Relaxed structures: R-3m Y2C(10-14) on P-4m2 AlInAs2(001) [zincblende (100)]

5 cells of Y2C(10-14) on 8 of AlInAs2(001), with [3-2-1-1] along [010]; the film is strained by +2.6% and +0.2% in the plane and −1.0% along its normal. The learned potential PET-MAD placed the film on the substrate, for up to three pairs of terminations. DFT then relaxed up to 6 Å on each side of the interface, with the rest of the substrate held and the rest of the film rigid, and the same atoms of each slab alone.

The interface (32 Al, 64 As, 25 C, 32 In and 50 Y atoms), relaxed in r2SCAN+rVV10:
203
Lattice="0 8.2796 0 -16.5592 0 0 0 0 48" pbc="T T F"
In -8.283 0.006 7.2
In -0.003 0.006 7.2
In -12.422 4.146 7.2
In -4.143 4.146 7.2
As -12.417 1.679 7.4
As -4.138 1.679 7.4
As -8.28 2.473 7.4
As 0 2.473 7.4
As -16.557 5.818 7.4
As -8.277 5.818 7.4
As -12.42 6.612 7.4
As -4.14 6.612 7.4
Al -14.489 2.067 8.827
Al -10.352 2.068 8.829
Al -6.209 2.067 8.827
Al -2.072 2.068 8.829
Al -14.492 6.207 8.829
Al -10.349 6.206 8.827
Al -6.212 6.207 8.829
Al -2.069 6.206 8.827
As -14.472 4.136 10.201
As -10.365 4.137 10.202
As -6.192 4.136 10.201
As -2.086 4.137 10.202
As -14.505 8.277 10.202
As -10.332 8.275 10.201
As -6.225 8.277 10.202
As -2.053 8.275 10.201
In -12.419 0 11.799
In -8.28 0 11.799
In -4.14 0 11.799
In 0 0 11.799
In -12.419 4.14 11.799
In -8.28 4.14 11.799
In -4.14 4.14 11.799
In 0 4.14 11.799
As -12.419 2.07 13.4
As -8.28 2.07 13.4
As -4.14 2.07 13.4
As 0 2.07 13.4
As -12.419 6.21 13.4
As -8.28 6.21 13.4
As -4.14 6.21 13.4
As 0 6.21 13.4
Al -14.489 2.07 14.748
Al -10.35 2.07 14.748
Al -6.21 2.07 14.748
Al -2.07 2.07 14.748
Al -14.489 6.21 14.748
Al -10.35 6.21 14.748
Al -6.21 6.21 14.748
Al -2.07 6.21 14.748
As -14.489 0 16.096
As -10.35 0 16.096
As -6.21 0 16.096
As -2.07 0 16.096
As -14.489 4.14 16.096
As -10.35 4.14 16.096
As -6.21 4.14 16.096
As -2.07 4.14 16.096
In -12.419 0 17.697
In -8.28 0 17.697
In -4.14 0 17.697
In 0 0 17.697
In -12.419 4.14 17.697
In -8.28 4.14 17.697
In -4.14 4.14 17.697
In 0 4.14 17.697
As -12.419 2.07 19.298
As -8.28 2.07 19.298
As -4.14 2.07 19.298
As 0 2.07 19.298
As -12.419 6.21 19.298
As -8.28 6.21 19.298
As -4.14 6.21 19.298
As 0 6.21 19.298
Al -14.489 2.07 20.646
Al -10.35 2.07 20.646
Al -6.21 2.07 20.646
Al -2.07 2.07 20.646
Al -14.489 6.21 20.646
Al -10.35 6.21 20.646
Al -6.21 6.21 20.646
Al -2.07 6.21 20.646
As -14.489 0 21.994
As -10.35 0 21.994
As -6.21 0 21.994
As -2.07 0 21.994
As -14.489 4.14 21.994
As -10.35 4.14 21.994
As -6.21 4.14 21.994
As -2.07 4.14 21.994
In -12.419 0 23.595
In -8.28 0 23.595
In -4.14 0 23.595
In 0 0 23.595
In -12.419 4.14 23.595
In -8.28 4.14 23.595
In -4.14 4.14 23.595
In 0 4.14 23.595
As -16.471 2.121 25.191
As -12.443 2.103 25.224
As -8.243 2.079 25.188
As -3.999 2.072 25.167
As -8.373 6.131 25.242
As -16.557 6.224 25.166
As -4.315 6.197 25.169
As -12.406 6.175 25.259
Al -2.176 6.331 26.319
Al -6.073 1.978 26.436
Al -1.931 2.308 26.529
Al -10.367 2.183 26.551
Al -14.484 2.288 26.642
Al -6.35 5.883 26.615
Al -14.51 6.177 26.619
Al -10.373 6.007 26.776
As -10.054 0.069 27.738
As -14.859 0.112 27.823
As -2.143 0.152 27.754
As -2.169 4.412 27.82
As -6.303 8.098 27.79
As -6.081 3.786 28.096
As -10.362 3.933 28.315
As -14.591 4.296 28.319
In -12.465 7.571 28.469
In -8.018 1.738 28.886
In -0.874 6.47 29.089
In -4.203 8.031 29.386
Y -13.797 2.008 29.966
Y -3.916 4.99 29.983
Y -0.403 3.641 30.22
Y -7.004 7.151 30.538
Y -10.302 0.325 30.59
Y -8.309 4.292 30.566
Y -11.603 5.542 30.603
Y -1.761 0.838 30.679
Y -14.974 7.386 30.667
C -12.614 7.981 30.731
C -15.941 1.551 30.782
Y -5.173 2.406 30.759
C -2.816 3.006 30.845
C -9.359 6.463 30.863
C -6.093 5.071 30.994
Y -15.984 1.31 33.085
Y -2.768 2.99 33.12
C -15.109 7.208 33.131
Y -12.699 7.873 33.068
C -1.857 0.557 33.168
Y -7.609 1.606 33.244
C -5.216 2.267 33.188
C -8.537 3.89 33.173
Y -6.073 4.634 33.209
C -11.841 5.506 33.151
Y -9.39 6.244 33.158
Y -0.969 6.552 33.207
Y -4.261 8.203 33.171
Y -10.9 3.22 33.268
Y -14.219 4.862 33.251
Y -1.902 0.543 35.606
Y -5.214 2.199 35.606
Y -8.526 3.855 35.606
Y -11.838 5.511 35.606
Y -15.149 7.167 35.606
C -7.621 1.514 35.694
C -10.933 3.17 35.694
C -14.245 4.826 35.694
C -0.998 6.481 35.694
C -4.309 8.137 35.694
Y -10.033 0.825 35.781
Y -13.344 2.481 35.781
Y -0.097 4.136 35.781
Y -3.409 5.792 35.781
Y -6.721 7.448 35.781
Y -12.468 0.097 38.235
C -10.062 0.778 38.241
Y -7.647 1.465 38.174
Y -15.78 1.752 38.235
C -13.374 2.434 38.241
Y -10.959 3.121 38.174
Y -2.533 3.409 38.235
C -0.127 4.09 38.241
Y -14.271 4.777 38.174
Y -5.845 5.064 38.235
C -3.438 5.746 38.241
Y -1.023 6.433 38.174
Y -9.156 6.72 38.235
C -6.75 7.402 38.241
Y -4.335 8.089 38.174
Y -10.121 0.653 40.649
C -15.858 1.604 40.615
Y -13.433 2.309 40.649
C -2.611 3.26 40.615
Y -0.186 3.965 40.649
C -5.922 4.916 40.615
Y -3.498 5.62 40.649
C -9.234 6.572 40.615
Y -6.809 7.276 40.649
C -12.546 8.228 40.615
Y -1.646 1.054 40.814
Y -4.958 2.71 40.814
Y -8.269 4.366 40.814
Y -11.581 6.022 40.814
Y -14.893 7.678 40.814

The strained slab of R-3m Y2C(10-14) alone (25 C and 50 Y atoms), relaxed in r2SCAN+rVV10:
75
Lattice="0 8.2796 0 -16.5592 0 0 0 0 24" pbc="T T F"
Y -10.255 0.392 6.873
Y -13.567 2.048 6.873
Y -0.32 3.704 6.873
Y -3.632 5.36 6.873
Y -6.943 7.016 6.873
Y -1.776 0.789 7.038
Y -5.088 2.445 7.038
Y -8.399 4.101 7.038
Y -11.711 5.757 7.038
Y -15.023 7.412 7.038
C -15.917 1.484 7.076
C -2.67 3.14 7.076
C -5.982 4.796 7.076
C -9.293 6.452 7.076
C -12.605 8.108 7.076
C -1.845 0.647 9.44
Y -15.989 1.338 9.446
C -5.156 2.303 9.44
Y -2.741 2.994 9.446
C -8.468 3.959 9.44
Y -6.053 4.65 9.446
C -11.78 5.614 9.44
Y -9.365 6.306 9.446
C -15.092 7.27 9.44
Y -12.677 7.962 9.446
Y -7.584 1.589 9.524
Y -10.896 3.245 9.524
Y -14.208 4.901 9.524
Y -0.96 6.557 9.524
Y -4.272 8.213 9.524
Y -1.888 0.561 11.909
Y -5.199 2.217 11.909
Y -8.511 3.873 11.909
Y -11.823 5.529 11.909
Y -15.135 7.185 11.909
C -7.607 1.532 11.997
C -10.919 3.188 11.997
C -14.231 4.844 11.997
C -0.983 6.5 11.997
C -4.295 8.156 11.997
Y -10.018 0.843 12.084
Y -13.33 2.499 12.084
Y -0.083 4.155 12.084
Y -3.395 5.811 12.084
Y -6.706 7.467 12.084
Y -12.454 0.115 14.538
C -10.048 0.797 14.544
Y -7.633 1.484 14.477
Y -15.766 1.771 14.538
C -13.36 2.453 14.544
Y -10.944 3.139 14.477
Y -2.518 3.427 14.538
C -0.112 4.109 14.544
Y -14.256 4.795 14.477
Y -5.83 5.083 14.538
C -3.424 5.764 14.544
Y -1.009 6.451 14.477
Y -9.142 6.739 14.538
C -6.736 7.42 14.544
Y -4.321 8.107 14.477
C -15.844 1.623 16.918
C -2.596 3.279 16.918
C -5.908 4.935 16.918
C -9.22 6.591 16.918
C -12.532 8.247 16.918
Y -10.107 0.671 16.952
Y -13.419 2.327 16.952
Y -0.172 3.983 16.952
Y -3.483 5.639 16.952
Y -6.795 7.295 16.952
Y -1.631 1.073 17.117
Y -4.943 2.729 17.117
Y -8.255 4.385 17.117
Y -11.567 6.041 17.117
Y -14.879 7.697 17.117
